Relaxed surfaces of WAlO6H3 (P63)

Miller indices refer to the conventional cell with roughly a = 5.1 Å, c = 9.5 Å. A slab's termination, or an adsorbate's site, needn't be the most stable one. Unless it was free, the lattice is the bulk crystal's, which may come from another functional.

A (10-10) slab (6 Al, 18 H, 36 O and 6 W atoms), relaxed in r2SCAN+rVV10:
66
Lattice="5.1679 0 0 0 9.5885 0 0 0 28.1607" pbc="T T F"
H 4.479 0.933 6.733
O 4.919 5.31 7.203
O 0.02 1.238 7.297
W 0.061 5.574 8.849
Al 0.01 1.126 8.987
H 1.759 3.079 9.102
O 1.689 4.79 9.067
O 3.761 6.919 9.126
H 3.74 7.903 9.074
O 1.56 2.136 9.293
O 3.675 9.528 9.26
O 1.166 6.957 9.815
O 4.133 4.651 9.967
H 0.971 7.91 9.964
O 1.022 9.553 10.024
O 4.112 2.113 10.109
H 4.083 3.109 10.161
Al 2.662 5.87 10.243
W 2.594 0.805 10.416
O 2.07 4.772 11.709
H 1.86 3.023 11.817
O 3.162 6.861 11.763
O 2.021 2.065 11.935
H 3.302 7.825 11.866
O 3.096 9.561 11.949
W 2.592 5.567 13.248
Al 2.576 1.069 13.42
H 1.033 7.834 13.416
O 1.02 6.857 13.504
H 4.294 3.024 13.568
O 4.178 4.751 13.552
O 4.152 2.062 13.684
O 1.05 9.537 13.698
O 1.533 4.743 14.463
O 3.6 6.856 14.477
H 3.458 7.818 14.593
O 3.573 9.545 14.609
O 1.564 2.063 14.657
H 1.551 3.04 14.744
Al 0.008 5.863 14.741
W 5.16 0.773 14.913
O 4.656 4.767 16.212
O 0.563 6.86 16.225
H 4.449 3.031 16.294
H 0.724 7.817 16.343
O 4.59 2.067 16.398
O 0.514 9.566 16.451
W 5.158 5.6 17.745
Al 5.09 1.076 17.917
H 3.669 7.903 17.999
O 1.562 4.759 18.137
O 3.639 6.908 18.052
H 1.613 3.116 18.197
O 3.619 9.445 18.194
O 1.418 2.162 18.346
O 4.077 4.734 18.901
O 1.024 6.93 18.868
O 3.991 2.125 19.035
H 4.011 3.109 19.087
H 0.825 7.873 19.059
O 0.895 9.584 19.094
Al 2.574 5.92 19.174
W 2.523 0.78 19.312
O 2.564 6.032 20.864
O 2.833 0.516 20.958
H 3.273 5.727 21.428

A (10-10) slab (6 Al, 18 H, 36 O and 6 W atoms), relaxed in r2SCAN+rVV10:
66
Lattice="5.1679 0 0 0 9.5885 0 0 0 28.3297" pbc="T T F"
H 3.039 1.621 6.784
O 2.337 5.303 7.32
O 2.433 1.18 7.378
W 2.657 5.67 8.946
Al 2.582 1.22 9.065
H 1.174 8.006 9.12
H 4.334 3.199 9.197
O 4.294 4.899 9.177
O 1.196 7.023 9.175
O 4.139 2.246 9.345
O 1.088 0.045 9.377
O 3.771 7.082 9.869
H 3.568 8.033 10.021
O 3.601 0.083 10.119
O 1.577 4.782 10.1
O 1.524 2.235 10.169
H 1.505 3.227 10.247
Al 0.094 6.009 10.329
W 0.002 0.933 10.502
O 4.665 4.935 11.807
O 0.593 7.025 11.831
H 4.446 3.185 11.883
H 0.728 7.989 11.936
O 4.596 2.225 12
O 0.497 0.13 12.053
W 0.03 5.742 13.334
Al 5.137 1.245 13.502
H 3.631 8.012 13.501
H 1.699 3.201 13.649
O 1.62 4.932 13.629
O 3.631 7.037 13.598
O 3.607 0.128 13.774
O 1.541 2.242 13.776
O 4.145 4.922 14.556
O 1.043 7.037 14.554
O 0.964 0.138 14.701
O 4.121 2.242 14.731
H 0.885 7.995 14.681
H 4.121 3.218 14.829
Al 2.615 6.039 14.828
W 2.554 0.948 14.995
O 2.087 4.924 16.277
O 3.156 7.02 16.33
H 1.856 3.195 16.394
H 3.305 7.979 16.447
O 3.087 0.141 16.523
O 1.99 2.23 16.499
W 2.582 5.727 17.828
Al 2.49 1.215 18
H 1.079 8.021 18.083
O 4.151 4.877 18.211
O 1.06 7.029 18.161
O 1.007 9.576 18.23
H 4.184 3.239 18.308
O 3.981 2.287 18.461
O 1.496 4.84 18.953
O 3.613 7.041 18.985
H 3.418 7.993 19.133
O 3.458 0.104 19.153
O 1.388 2.229 19.154
H 1.41 3.212 19.21
Al 0.002 6.015 19.265
W 5.094 0.876 19.384
O 0.247 0.509 21.01
O 0.151 5.975 20.952
H 4.713 6.415 21.546

A (21-30) slab (14 Al, 42 H, 84 O and 14 W atoms), relaxed in r2SCAN+rVV10:
154
Lattice="9.5885 0 0 0 13.6729 0 0 0 28.8789" pbc="T T F"
H 6.174 10.523 7.103
O 0.922 11.313 7.383
O 5.797 11.333 7.441
H 1.941 2.228 7.846
O 1.413 2.229 8.642
O 5.265 2.396 8.767
H 3.299 13.215 8.828
H 6.302 5.604 8.914
O 2.303 13.209 8.928
O 4.786 13.356 8.936
W 0.98 11.733 9.021
Al 5.966 11.88 9.034
O 5.925 6.421 9.239
O 0.624 6.513 9.164
O 9.555 13.208 9.445
O 7.055 13.331 9.459
H 8.051 13.36 9.546
Al 1.222 0.903 9.677
W 5.639 1.065 9.754
O 0.117 10.336 9.826
H 8 10.339 9.803
O 7.045 10.562 9.866
H 3.223 8.31 10.426
O 2.283 11.01 10.378
H 3.242 11.238 10.433
O 4.871 11.236 10.419
O 2.245 8.302 10.535
O 4.87 8.468 10.584
H 8.005 1.963 10.839
W 0.928 6.802 10.806
Al 6.033 6.947 10.846
O 0.026 1.762 10.912
O 7.02 1.967 10.916
Al 1.199 9.718 11.239
O 2.183 0.85 11.259
W 5.735 9.884 11.278
H 3.164 0.856 11.37
O 4.775 1.133 11.35
O 7.058 8.346 11.443
O 0 8.222 11.456
H 8.049 8.374 11.53
O 0.138 5.351 11.591
H 8.064 5.374 11.599
O 7.106 5.598 11.66
H 3.166 3.354 12
O 2.329 6.071 12.055
H 3.28 6.321 12.128
O 2.21 3.374 12.192
O 4.931 6.346 12.21
O 4.951 3.586 12.258
H 7.975 10.973 12.417
W 0.896 1.839 12.494
Al 6.011 2.034 12.523
O 0.104 10.705 12.477
O 7.005 10.905 12.538
O 2.208 9.695 12.841
H 3.18 9.631 12.948
O 4.907 9.904 12.894
Al 1.256 4.78 12.976
W 5.786 4.969 13.057
H 7.953 0.431 13.249
O 0.086 0.452 13.331
O 6.995 0.635 13.289
O 0.119 3.264 13.29
O 7.051 3.384 13.312
H 8.024 3.404 13.445
H 3.171 12.22 13.748
O 2.2 12.235 13.882
O 4.886 12.392 13.919
O 2.196 1.299 13.987
H 3.149 1.517 14.033
O 4.915 1.512 14.003
W 0.911 10.662 14.099
Al 6.005 10.847 14.119
O 0.17 5.783 14.21
H 8.033 6.045 14.197
O 7.068 5.948 14.332
O 2.274 4.795 14.547
H 3.239 4.698 14.682
O 4.964 4.96 14.669
W 5.705 0.081 14.78
H 7.943 9.226 14.846
Al 1.211 13.569 14.759
O 0.12 9.231 14.876
O 6.991 9.444 14.892
O 0.092 12.024 14.96
O 6.994 12.181 14.997
H 7.965 12.196 15.131
H 3.23 7.339 15.434
O 4.88 10.291 15.548
O 2.257 7.359 15.567
O 4.913 7.479 15.589
O 2.201 10.108 15.59
H 3.159 10.311 15.63
W 0.992 5.774 15.822
H 7.974 1.112 15.931
Al 6.05 5.963 15.903
O 0.113 0.839 15.985
O 7.002 1.048 16.038
O 2.211 13.511 16.341
O 4.899 0.038 16.402
Al 1.216 8.708 16.356
W 5.69 8.904 16.385
H 3.181 13.443 16.462
O 0.156 7.157 16.621
O 0.137 4.397 16.669
O 7.004 7.369 16.686
H 8.074 4.422 16.751
O 7.123 4.672 16.824
H 7.96 7.389 16.879
O 2.312 5.145 17.219
H 3.255 2.369 17.349
H 3.27 5.369 17.28
O 4.933 5.392 17.288
O 2.263 2.397 17.436
O 4.794 2.521 17.423
O 9.569 9.61 17.529
H 7.959 9.887 17.509
W 0.941 0.859 17.601
Al 5.993 1.025 17.64
O 6.977 9.892 17.62
Al 1.239 3.796 18.033
O 2.226 8.776 17.963
H 3.21 8.78 18.04
O 4.82 8.981 17.967
W 5.722 3.941 18.073
O 0.076 2.275 18.295
O 7.039 2.441 18.344
H 8.036 13.178 18.446
H 8.018 2.433 18.452
O 0.077 13.179 18.46
O 7.077 13.406 18.501
O 2.251 0.181 19.013
H 3.206 0.404 19.076
O 4.911 0.407 19.053
W 0.844 9.678 19.125
Al 6.016 9.84 19.202
H 3.256 11.056 19.333
O 2.261 11.085 19.42
O 4.761 11.208 19.434
O 1.131 4.322 19.64
O 5.418 4.23 19.715
Al 1.172 12.536 19.845
O 9.58 11.06 19.943
W 5.775 12.683 19.858
H 1.507 5.139 19.965
O 7.097 11.207 19.951
O 0.47 8.347 20.112
H 8.093 11.201 20.05
O 6.208 8.514 20.237
H 6.736 8.515 21.033
O 1.003 13.083 21.437
O 5.716 13.102 21.496
H 1.38 0.22 21.776

A (11-20) slab (8 Al, 24 H, 48 O and 8 W atoms), relaxed in r2SCAN+rVV10:
88
Lattice="8.951 0 0 0 9.5885 0 0 0 25.9076" pbc="T T F"
H 6.652 1.95 7.103
H 3.199 6.112 7.538
O 2.272 0.971 7.555
O 2.314 5.777 7.668
O 6.309 5.348 7.759
O 6.496 1.434 7.892
H 0.127 3.341 8.572
O 8.905 4.837 8.575
O 0.113 2.352 8.718
W 7.367 5.686 9.043
Al 1.362 6.014 9.046
W 1.558 1.038 9.086
O 8.804 7.106 9.094
O 0.033 0.017 9.228
Al 7.587 1.256 9.173
H 8.77 8.097 9.216
O 6.221 7.046 10.01
H 6.271 8.031 9.984
O 2.44 7.136 10.142
H 2.695 8.086 10.12
O 6.503 0.043 10.204
O 2.774 0.176 10.151
O 2.024 2.363 10.522
H 1.729 3.303 10.553
O 6.917 4.783 10.552
O 1.636 4.966 10.578
O 7.3 2.217 10.731
H 7.222 3.203 10.771
H 4.694 3.168 10.921
O 4.645 2.22 11.143
O 4.343 4.981 11.058
Al 3.107 1.268 11.644
W 2.854 5.817 11.634
Al 5.847 6.025 11.564
W 6.1 0.911 11.737
O 4.387 7.077 12.122
O 4.542 0.131 12.227
H 4.356 8.045 12.289
O 7.108 6.99 12.584
H 7.328 7.943 12.618
H 1.609 8.065 12.594
O 1.886 0.199 12.681
O 1.672 7.096 12.727
O 7.31 0.114 12.827
O 6.116 4.908 13.081
O 2.804 2.302 13.181
O 2.59 4.994 13.227
O 6.319 2.196 13.324
H 6.098 3.149 13.289
H 2.867 3.27 13.314
H 0.119 3.25 13.619
O 8.885 4.926 13.68
O 0.088 2.283 13.786
W 7.327 5.705 14.171
W 1.622 1.023 14.273
Al 7.58 1.231 14.344
Al 1.369 6.063 14.263
O 0.132 0.187 14.849
O 8.782 7.014 14.764
H 8.733 7.962 14.987
H 6.205 7.997 15.136
O 6.127 7.011 15.177
O 2.839 0.172 15.329
O 2.451 7.157 15.385
H 2.746 8.097 15.355
O 6.509 9.577 15.355
O 6.923 4.837 15.704
O 2.036 2.342 15.766
H 1.78 3.292 15.788
O 1.701 4.97 15.756
O 7.206 2.251 15.897
H 7.156 3.237 15.923
H 4.656 3.303 16.691
O 4.443 4.811 16.68
Al 5.839 6.05 16.735
O 4.623 2.312 16.813
W 2.918 5.832 16.822
W 6.059 0.892 16.864
Al 3.114 1.22 16.861
O 4.362 7.146 17.189
O 4.522 0.043 17.333
H 4.349 8.135 17.335
O 6.931 6.229 18.016
O 7.117 0.554 18.149
O 2.162 0.983 18.24
H 1.276 1.318 18.37
O 2.203 5.765 18.352
H 6.774 6.744 18.805

A (10-13) slab (8 Al, 24 H, 48 O and 8 W atoms), relaxed in r2SCAN+rVV10 with the first 34 atoms held:
88
Lattice="5.1679 0 0 2.5839 16.4988 0 0 0 24.9999" pbc="T T F"
Al 2.584 12.308 10.723
O 7.195 14.101 10.662
O 1.011 5.458 10.943
H 3.601 6.932 11.08
O 4.173 1.348 11.291
W 5.168 10.92 11.347
H 7.061 14.728 11.404
O 5.704 9.206 11.57
O 4.157 12.669 11.685
O 1.531 0.592 11.831
W 2.584 2.064 11.78
H 6.044 5.959 11.775
O 3.141 4.026 11.966
O 6.736 11.884 12.245
H 4.292 13.294 12.428
O 3.637 7.804 12.572
H 3.274 4.525 12.799
O 7.216 15.689 12.832
Al 5.168 1.024 12.891
O 1.016 2.601 12.983
O 6.163 7.048 13.112
H 6.734 12.321 13.123
Al 5.168 8.666 13.324
O 4.611 10.459 13.263
O 3.595 1.816 13.544
H 1.017 3.29 13.681
W 2.584 7.278 13.948
O 4.173 14.205 13.892
H 4.477 11.086 14.005
O 3.12 5.564 14.171
O 1.573 9.027 14.286
H 3.46 2.317 14.376
O 6.699 13.449 14.431
W 2.584 14.921 14.381
O 6.443 9.027 6.895
H 2.908 1.568 7.071
O 2.245 0.895 7.202
H 2.192 9.136 7.194
O 3.511 15.08 7.409
O 4.781 6.677 7.643
Al 5.198 8.481 7.866
O 6.056 14.504 7.882
O 3.756 9.376 8.064
Al 5.01 16.008 8.16
H 3.518 12.349 8.293
O 1.589 5.061 8.703
W 2.429 14.724 8.75
H 3.506 9.727 8.929
H 4.503 3.392 9.03
O 3.108 12.895 8.978
O 4.139 4.264 9.221
W 5.261 5.887 9.162
O 6.592 16.391 9.164
O 5.78 7.768 9.508
O 3.955 15.758 9.634
H 4.196 0.499 9.93
O 6.216 11.461 9.992
O 2.083 2.839 10.231
Al 2.577 4.659 10.316
O 3.619 6.249 10.355
H 5.867 8.255 10.391
O 3.583 10.721 10.498
H 3.991 16.185 10.533
O 0.53 0.369 14.592
O 0.951 4.232 14.883
O 4.183 8.229 14.852
H 1.495 9.5 15.163
O 4.358 12.011 15.345
H 0.569 0.909 15.43
Al 5.16 13.807 15.505
O 6.169 15.408 15.608
O 3.462 3.422 15.673
H 4.303 8.566 15.745
O 2.044 6.811 15.879
Al 2.482 4.952 15.966
H 6.035 16.225 16.097
O 3.611 14.64 16.18
W 5.21 3.679 16.338
H 1.644 7.415 16.512
O 0.413 1.996 16.622
O 6.096 9.984 16.581
W 5.132 11.444 16.899
O 3.983 5.211 17.047
H 3.108 14.439 16.978
O 5.929 13.081 17.081
O 1.289 4.58 17.351
H 4.314 5.868 17.661
O 3.94 11.121 18.097
